Relaxed structures from a DFT study of an O vacancy near the interface of amorphous Al2O3 on amorphous In3GaZn2O8

They can include metastable forms and reference structures, such as a clean host or a free molecule. Learned potentials proposed many of the starting structures, and made any amorphous part.

A periodic cell (Al104Ga20In60O315Zn40, charge +2), relaxed in HSE06:
539
Lattice="11 11 0 -11 11 0 0 0 26.1985" pbc="T T T"
O -3.466 9.459 0.241
O 0.342 10.072 0.196
O 0.351 21.057 0.205
O 7.551 9.479 0.257
In -2.724 3.535 0.406
In -2.773 14.529 0.406
O -5.465 7.163 0.621
O 5.517 7.191 0.575
In 2.594 3.747 0.654
In 2.586 14.75 0.655
Zn -4.07 11.222 0.8
Zn 6.962 11.246 0.821
Zn -7.394 11.334 0.781
Zn 3.614 11.352 0.773
O -1.743 5.192 1.016
O -1.753 16.166 1.02
Ga -5.259 16.316 1.033
Ga -5.256 5.283 1.06
In 3.46 7.474 1.078
O 1.314 7.714 1.122
In -1.622 9.09 1.081
O -4.998 14.192 1.122
In 3.47 18.45 1.102
O 1.32 18.703 1.138
In -1.601 20.097 1.078
O 6.012 14.211 1.164
O 3.875 5.225 1.41
In 0.124 6.001 1.427
O 3.871 16.212 1.429
In 0.105 17.006 1.401
Zn 0.08 2.419 1.616
Zn 0.051 13.418 1.595
O -1.791 2.265 1.717
O -7.722 9.66 1.746
O 3.272 9.679 1.733
O -1.821 13.263 1.715
Zn 1.336 9.729 1.942
O -7.691 13.034 1.924
O 3.304 13.04 1.928
Zn -9.659 9.703 1.952
O 1.06 3.989 2.273
O 1.052 14.971 2.268
O -1.54 7.497 2.408
O -5.139 11.137 2.428
O 5.863 11.127 2.437
O -1.527 18.489 2.394
O -2.143 10.502 2.575
O 8.866 10.508 2.576
O -10.124 11.799 2.573
O 0.865 11.805 2.57
Zn -2.523 5.735 2.718
O -4.465 16.679 2.735
Zn -2.523 16.729 2.718
O -4.46 5.663 2.759
In -5.628 13.139 2.77
In 5.363 13.124 2.775
O 3.911 7.271 3.134
O -7.073 7.248 3.161
Zn 4.122 5.171 3.413
Zn 4.116 16.152 3.428
Zn -2.118 2.707 3.547
Ga -0.67 11.094 3.487
Ga 10.337 11.097 3.496
Ga -8.641 12.533 3.485
Ga 2.346 12.542 3.479
Zn -2.123 13.705 3.549
O 0.569 6.504 3.615
In -6.743 9.431 3.584
O 0.25 9.443 3.625
In 4.268 9.442 3.562
O 0.579 17.495 3.607
O 0.253 20.443 3.629
O -1.558 4.495 4.016
O 7.171 12.95 3.962
O -3.836 12.954 3.965
O -1.557 15.492 4.025
Ga -0.804 7.737 4.114
Ga -0.786 18.732 4.1
O -4.866 8.93 4.193
O 6.137 8.931 4.193
In -3.749 10.697 4.154
In 7.257 10.697 4.154
O -6.264 14.508 4.184
O 4.727 14.486 4.189
In 0.649 4.432 4.315
Zn 2.32 7.097 4.281
O -7.484 11.326 4.299
O 3.506 11.332 4.289
In 0.644 15.435 4.306
Zn 2.322 18.087 4.295
O -0.952 1.479 4.626
In -4.586 6.901 4.565
In 6.434 6.902 4.568
O -0.964 12.463 4.627
O 2.667 5.266 4.833
O 2.665 16.252 4.846
O 1.772 2.578 4.889
O 1.765 13.567 4.908
O -2.473 7.13 5.001
O -2.457 18.141 4.985
O -8.056 8.682 5.23
O 2.943 8.696 5.224
Zn 1.177 9.479 5.369
Zn 1.192 20.488 5.375
O -2.212 10.156 5.612
O 8.8 10.187 5.601
In -4.696 13.874 5.628
In 6.302 13.885 5.61
O -4.156 4.99 5.671
O -4.139 15.988 5.671
O -0.184 8.106 5.896
O -0.164 19.104 5.883
In -2.055 4.997 6.04
O -4.661 11.48 6.008
Zn 4.304 11.514 6.034
O 6.311 11.489 6
Zn -6.68 11.479 6.054
In -2.04 15.981 6.055
In 3.121 3.872 6.21
In 3.078 14.862 6.234
O 0.084 4.846 6.288
O -5.817 6.953 6.283
O 5.18 6.951 6.255
O 0.115 15.845 6.293
Zn 1.155 1.597 6.532
In -1.869 12.035 6.483
In 9.141 12.056 6.484
Zn 1.148 12.562 6.526
O -6.497 13.366 6.609
O 4.507 13.394 6.622
O -2.901 2.947 6.761
In -2.161 8.394 6.835
O -2.881 13.941 6.752
In -2.126 19.41 6.803
O 1.191 10.633 6.863
O -9.791 10.66 6.858
Zn 0.355 6.568 7.051
In -7.129 8.235 7.126
In 3.869 8.251 7.09
Zn 0.365 17.578 7.059
Zn -5.144 5.468 7.296
Zn -5.144 16.469 7.292
O -0.405 1.96 7.549
O -0.398 12.937 7.542
O -1.675 6.421 7.643
O -6.681 10.25 7.623
O -1.662 17.427 7.632
O 4.276 10.335 7.653
O 2.105 2.849 7.757
O 2.126 13.771 7.812
O 1.755 7.744 7.859
O 7.165 8.774 7.931
O 1.78 18.77 7.854
O -3.823 8.732 8.047
In -4.566 10.743 8.014
In 6.419 10.769 8.001
O 4.177 4.692 8.054
O 4.139 15.7 8.067
Ga 0.901 9.447 8.201
Ga 0.932 20.48 8.207
O -2.654 11.557 8.406
O 8.311 11.595 8.411
In -7.009 13.516 8.692
In 4.016 13.521 8.693
O -0.841 20.209 8.748
O -0.837 9.152 8.82
O -4.206 4.813 8.912
O -5.044 12.713 8.934
In -3.223 13.773 8.85
In 7.769 13.783 8.855
O -4.176 15.824 8.908
O 5.906 12.695 9.003
In 0.351 3.021 9.113
O 4.354 7.986 9.139
Zn -2.389 5.594 9.244
In 0.357 13.915 9.152
Zn -2.348 16.572 9.246
O -6.683 7.956 9.267
O -1.578 3.855 9.722
O -1.555 14.809 9.691
Zn 2.269 7.48 9.797
In 6.504 8.074 9.754
O 1.816 9.635 9.798
O -9.196 9.651 9.835
In 3.895 10.092 9.81
Zn 2.289 18.541 9.816
In -7.064 10.089 9.854
In 4.8 5.19 10.017
In -4.44 8.16 9.96
O -7.741 12.043 9.955
In 4.771 16.288 9.981
O 6.021 10.091 10.2
O -4.967 10.175 10.198
In -1.713 11.083 10.16
In 9.276 11.126 10.161
O 3.123 12.123 10.234
Ga -0.927 19.117 10.277
O -0.135 1.351 10.399
O 1.748 3.773 10.431
Ga -0.879 8.047 10.357
O -0.084 12.279 10.441
O -2.534 18.206 10.37
O -2.517 7.165 10.456
O 1.776 14.76 10.467
O 0.464 17.971 10.48
O 0.521 6.951 10.681
Zn -9.482 11.458 10.67
O -6.425 14.253 10.701
O 4.603 14.353 10.73
Zn -5.054 12.647 10.922
O -3.021 12.644 10.918
O 7.971 12.726 10.9
O 3.192 6.28 11.023
Zn 1.369 11.167 10.97
Zn 5.992 12.843 11.009
O 5.989 6.512 11.096
O 3.115 17.23 11.133
O -5.045 6.491 11.155
Ga 2.997 13.644 11.348
O -1.193 9.513 11.528
O -1.205 20.547 11.491
Ga -8.047 13.835 11.579
In 1.191 16.422 11.672
O 3.757 9.368 11.84
In -1.771 2.972 11.932
In 1.385 5.345 11.875
O -7.296 9.511 12.005
In -1.832 13.931 11.959
Zn -3.145 6.365 12.199
Zn -3.163 17.465 12.155
In 4.493 7.391 12.291
In -6.563 7.458 12.31
Zn 5.603 10.23 12.302
O -8.894 12.354 12.314
O -0.262 15.111 12.342
O -0.229 4.086 12.518
O 5.395 12.064 12.626
O -3.1 15.581 12.578
O -3.146 4.503 12.693
O -4.797 8.541 12.669
O -5.662 12.228 12.684
O 6.195 8.512 12.805
Zn -5.497 10.338 12.752
O 2.887 4.156 12.858
O 1.549 11.082 12.869
O 2.639 13.624 13.091
Ga -1.095 8.99 13.309
Ga -1.099 20.009 13.284
O -0.946 1.463 13.369
O -2.333 7.598 13.534
In 2.467 9.382 13.503
O -0.766 12.649 13.477
O -2.338 18.65 13.5
Ga 0.882 1.469 13.642
In -8.53 9.468 13.67
O 0.611 19.438 13.692
Ga 1.112 12.616 13.823
O 0.899 16.752 13.796
O 0.588 8.463 13.875
O 0.885 5.72 14.027
O 3.4 7.513 13.983
O 3.37 18.527 14.008
Al -0.118 15.339 14.064
Al -3.842 4.063 14.239
Al 0.01 4.235 14.244
Ga -5.092 13.056 14.191
O 5.448 14.539 14.18
Ga 5.961 12.617 14.276
O -5.334 14.894 14.26
Al -3.502 15.264 14.264
Zn 3.818 4.434 14.424
O -3.273 13.442 14.366
Zn 3.573 14.594 14.446
O 7.667 13.368 14.515
In -3.946 8.504 14.568
In 7.116 8.658 14.616
O -9.624 10.974 14.585
O -4.658 10.452 14.655
O 1.026 2.907 14.772
O -1.529 10.004 14.82
O 9.407 9.966 14.819
O 6.441 10.673 14.771
O 0.948 14.234 14.831
Al 0.762 18.106 14.86
Al 0.703 7.104 15.005
O -1.598 15.599 14.964
In -1.839 12.144 15.196
O -1.351 4.417 15.35
In 9.195 12.122 15.276
O -3.78 5.493 15.377
O -3.753 16.733 15.352
O 2.952 9.416 15.569
O -7.958 9.337 15.738
O 1.586 11.986 15.679
Al -7.396 7.559 15.841
Al 3.615 7.655 15.822
O -0.781 18.278 15.798
O 4.043 5.814 15.927
O -0.86 7.25 15.881
O -5.391 7.615 15.916
O -5.714 12.581 15.919
O 4.009 16.686 15.937
Al -2.062 17.036 15.929
Al -2.076 5.914 15.975
O 5.599 7.732 15.954
O 5.267 12.532 16.113
O 1.91 6.916 16.236
O 1.879 17.805 16.158
O 3.068 3.561 16.302
Al -1.286 8.967 16.262
Al -9.153 10.53 16.285
Al -4.838 11.058 16.277
Al -1.217 19.978 16.28
Al -5.299 5.802 16.428
Al 5.761 5.884 16.386
Al 1.854 10.448 16.391
O 3.009 14.364 16.377
Al 6.262 11.105 16.465
Al 1.137 13.598 16.506
Al 1.289 2.66 16.551
O -2.972 8.514 16.578
O 8.087 8.46 16.606
O -0.534 2.076 16.73
Al 2.41 5.231 16.73
O -0.668 13.11 16.696
Al 2.396 16.144 16.676
O -3.164 11.447 16.762
O 7.956 11.391 16.894
O -8.873 12.154 16.877
O 0.288 20.743 16.929
O 0.276 9.719 16.965
Al -6.416 13.873 16.958
O 0.741 4.358 17.068
Al 4.577 13.829 17.108
O 0.645 15.317 17.131
O -5.241 15.201 17.21
Al -1.174 3.676 17.26
O 5.712 15.162 17.322
O -5.508 9.834 17.363
O 5.535 9.846 17.419
Al -1.216 14.627 17.423
Al -4.489 8.258 17.472
Al 6.544 8.275 17.498
O -2.112 16.193 17.508
O -2.113 5.24 17.616
O -2.92 2.93 17.776
O -7.172 7.743 17.832
O 3.742 7.907 17.836
O -2.931 13.92 17.895
O -4.4 6.415 17.953
O 2.713 10.607 18
O -4.397 17.433 17.966
Al -3.715 4.472 18.125
Al -3.732 15.491 18.109
O -8.416 10.266 18.209
Al -6.929 9.399 18.305
Al 4.098 9.519 18.345
Al -3.08 12.244 18.331
Al 7.971 12.311 18.395
O 2.536 16.299 18.434
O 2.573 5.383 18.48
O -6.755 13.045 18.453
O 1.411 13.318 18.459
O 4.151 13.045 18.62
Al 0.646 9.623 18.72
Al -8.431 12.154 18.707
Al 0.826 20.651 18.667
O 1.476 2.612 18.786
Al 2.676 17.971 18.915
Al 2.684 7.048 18.962
Al 2.592 12.128 19.04
Al 1.047 15.433 19.02
O -0.755 3.557 19.123
Al 1.108 4.422 19.059
O 6.475 11.676 19.148
O 1.303 19.02 19.142
O 1.314 8.107 19.195
O -4.194 8.556 19.227
O -4.513 11.617 19.157
O -0.698 14.501 19.195
O 6.792 8.561 19.256
O -0.944 9.113 19.331
O -1.643 11.866 19.333
O -0.854 20.147 19.278
O 0.055 5.824 19.449
O 9.347 11.972 19.428
Al -0.085 1.913 19.506
O -10.21 11.246 19.542
Al -0.1 12.811 19.464
O 0.011 16.802 19.461
O 0.854 11.157 19.589
Al -3.81 6.826 19.686
Al -3.805 17.836 19.701
O -3.516 4.763 19.877
Al -1.562 5.063 19.907
O -3.497 15.79 19.862
Al -0.361 18.495 19.911
O -2.103 6.826 20.048
Al -0.392 7.459 19.956
Al -5.91 12.575 19.967
Al -1.586 16.093 19.965
O -2.096 17.858 20.029
O -6.497 9.387 20.106
O 4.492 9.45 20.12
Al 5.123 12.567 20.073
Al -4.659 10.007 20.268
Al 6.379 10.028 20.298
Al -1.586 10.392 20.323
Al 9.492 10.418 20.27
O -7.653 11.922 20.389
O 3.405 17.795 20.504
O 3.422 6.86 20.559
O 3.35 11.895 20.61
O 1.851 15.255 20.796
O 1.825 4.372 20.901
O -5.091 6.423 20.862
O 5.915 6.412 20.874
O -5.082 13.862 20.975
O 5.942 13.865 21.018
O -3.088 10.244 21.09
O 7.977 10.25 21.054
O 0.516 12.921 21.17
O 0.463 1.943 21.254
Al -6.221 7.783 21.267
Al 4.839 7.796 21.301
Al -4.883 15.659 21.335
Al 6.139 15.675 21.324
Al -10.043 11.226 21.445
O -5.454 11.397 21.365
O 5.611 11.391 21.411
O -8.925 9.849 21.536
Al -7.218 10.524 21.454
O -1.16 4.664 21.605
Al 2.936 5.546 21.633
O 2.024 9.831 21.584
Al 3.776 10.402 21.607
Al 0.941 11.217 21.556
O -1.199 15.667 21.625
Al 2.919 16.485 21.565
O 0.111 18.477 21.625
O 0.105 7.473 21.652
O 10.416 10.447 21.741
O -0.632 10.474 21.776
O -4.9 8.815 21.939
O 6.169 8.839 21.929
Al 1.373 3.139 22.077
Al 1.366 14.123 22.07
O 4.338 4.599 22.207
O 4.351 15.612 22.174
Al -4.506 12.688 22.317
Al 1.652 8.201 22.402
Al 6.535 12.71 22.356
Al 1.678 19.166 22.373
Al 0.097 5.778 22.51
Al 0.06 16.79 22.507
O -7.419 8.23 22.577
O 3.651 8.418 22.56
Al 7.55 9.63 22.646
Al -3.535 9.587 22.662
O -2.845 13.308 22.696
O 8.187 13.329 22.717
O 1.841 17.27 22.72
O -3.824 4.885 22.835
O 1.886 6.378 22.788
O -3.845 15.879 22.838
Al -2.17 4.147 22.976
O -8.256 13.432 23.006
O 2.763 13.517 23.025
Al -2.203 15.134 22.987
O 0.646 4.095 23.328
O -7.042 10.92 23.273
O 3.982 10.985 23.341
O 0.574 15.046 23.296
Al -0.669 9.965 23.445
O -9.995 11.43 23.429
O 1.045 11.537 23.416
Al -0.55 21.025 23.43
O -2.112 8.883 23.455
Al -6.875 14.412 23.511
Al 4.156 14.478 23.526
O -2.038 19.939 23.464
O -4.035 11.088 23.553
O 7.019 11.119 23.57
O -1.219 5.895 23.743
O -5.435 13.402 23.686
O 5.584 13.433 23.709
O -1.231 16.912 23.751
O 0.691 8.867 23.861
Al -8.364 11.868 23.868
Al 2.67 11.97 23.903
O 0.73 19.809 23.854
O 4.983 6.512 23.997
O -6.043 6.395 24.114
Al -4.483 5.752 24.247
Al -6.899 7.871 24.206
Al 4.12 7.973 24.2
Al -4.49 16.805 24.228
Al -5.632 10.786 24.342
Al -2.437 12.562 24.27
Al 8.588 12.566 24.285
Al -1.812 7.369 24.416
Al 5.418 10.854 24.375
Al -1.789 18.414 24.403
O -1.183 11.325 24.542
O -1.636 3.382 24.608
O 9.837 11.34 24.577
O -1.68 14.374 24.603
O -5.654 9.076 24.793
O 5.362 9.145 24.818
O -3.485 18.157 24.825
O -3.495 7.104 24.855
Al 0.064 14.825 24.949
Al 0.097 3.838 24.963
O 2.776 8.075 25.318
Al 0.532 11.596 25.327
O -7.003 14.39 25.296
O 4.006 14.408 25.312
O 2.784 19.02 25.347
Al 0.536 0.596 25.362
O -8.648 11.601 25.545
O -4.417 4.603 25.589
Al 0.974 8.428 25.618
O 2.342 11.646 25.56
O -3.553 12.795 25.639
Al -5.336 13.562 25.581
Al 5.698 13.622 25.604
O -4.43 15.672 25.586
Al 0.991 19.403 25.618
O 7.475 12.811 25.659
O -0.788 7.803 25.771
Al -4.5 8.206 25.825
Al 6.516 8.243 25.817
O -5.828 11.748 25.823
O 0.413 13.306 25.838
O -0.771 18.783 25.785
O 0.471 2.32 25.855
O 5.198 11.799 25.858
O 1.031 4.934 25.977
O 1.014 15.913 25.961
